Relaxed crystal structures

CsIO3 (I-43m), relaxed in r2SCAN+rVV10:
{"group": "I-43m", "cell": {"a": 9.24}, "sites": [["Cs", "2a", 0, 0, 0], ["Cs", "6b", 0, 0.5, 0.5], ["I", "8c", 0.2621, 0.2621, 0.2621], ["O", "24g", 0.2457, 0.2457, 0.4571]]}
